Relaxed surfaces of Sr2IrZn (R3m)

Miller indices refer to the conventional cell with roughly a = 4.4 Å, c = 23.6 Å. A slab's termination, or an adsorbate's site, needn't be the most stable one. Unless it was free, the lattice is the bulk crystal's, which may come from another functional.

A (0001) slab (2 Ir, 4 Sr and 2 Zn atoms), relaxed in RPBE with the first 2 atoms held:
8
Lattice="4.3215 0 0 -2.1607 3.7425 0 0 0 27.3618" pbc="T T F"
Sr 0 0 11.761
Sr 0 2.495 15.601
Sr 0 0 7.693
Ir 2.161 1.247 9.672
Zn 0 2.495 9.7
Ir 0 0 17.685
Zn 2.161 1.247 17.662
Sr 0 2.495 19.665

A (0001) slab (2 Ir, 4 Sr and 2 Zn atoms), relaxed in RPBE with the first 4 atoms held:
8
Lattice="4.3215 0 0 -2.1607 3.7425 0 0 0 27.3618" pbc="T T F"
Sr 0 0 6.443
Ir 2.161 1.247 8.422
Zn 0 2.495 8.45
Sr 0 0 10.511
Sr 0 2.495 14.553
Ir 0 0 16.628
Zn 2.161 1.247 16.603
Sr 0 2.495 18.608

A (0001) slab with CO added as an adsorbate (1 C, 6 Ir, 1 O, 12 Sr and 6 Zn atoms), relaxed in RPBE with the first 12 atoms held:
26
Lattice="0 7.485 0 -6.4822 3.7425 0 0 0 27.3618" pbc="T T F"
Sr 0 0 6.443
Sr -2.161 3.742 6.443
Sr -4.321 7.485 6.443
Ir -2.161 1.247 8.422
Zn -4.321 2.495 8.45
Zn 0 2.495 8.45
Ir -4.321 4.99 8.422
Ir 0 4.99 8.422
Zn -2.161 6.237 8.45
Sr 0 0 10.511
Sr -2.161 3.742 10.511
Sr -4.321 7.485 10.511
Sr -4.233 2.444 14.506
Sr -0.029 2.644 14.508
Sr -2.305 6.188 14.508
Ir -2.19 3.759 16.516
Ir -4.351 7.502 16.516
Zn -2.029 1.171 16.588
Zn -4.511 4.915 16.587
Zn -0.03 5.192 16.587
Ir -0.03 0.017 17.747
Sr -4.03 2.327 18.658
Sr -0.029 2.887 18.659
Sr -2.514 6.067 18.659
C -0.044 0.025 19.582
O -0.066 0.038 20.791

A (0001) slab (6 Ir, 12 Sr and 6 Zn atoms), relaxed in RPBE with the first 12 atoms held:
24
Lattice="0 7.485 0 -6.4822 3.7425 0 0 0 27.3618" pbc="T T F"
Sr 0 0 6.443
Sr -2.161 3.742 6.443
Sr -4.321 7.485 6.443
Ir -2.161 1.247 8.422
Zn -4.321 2.495 8.45
Zn 0 2.495 8.45
Ir -4.321 4.99 8.422
Ir 0 4.99 8.422
Zn -2.161 6.237 8.45
Sr 0 0 10.511
Sr -2.161 3.742 10.511
Sr -4.321 7.485 10.511
Sr -4.343 2.507 14.552
Sr -0.021 2.507 14.552
Sr -2.181 6.25 14.552
Ir -0.022 0.012 16.629
Zn -2.183 1.26 16.612
Ir -2.182 3.755 16.63
Zn -4.343 5.003 16.612
Zn -0.022 5.002 16.612
Ir -4.343 7.497 16.63
Sr -4.343 2.508 18.617
Sr -0.022 2.507 18.617
Sr -2.182 6.25 18.617
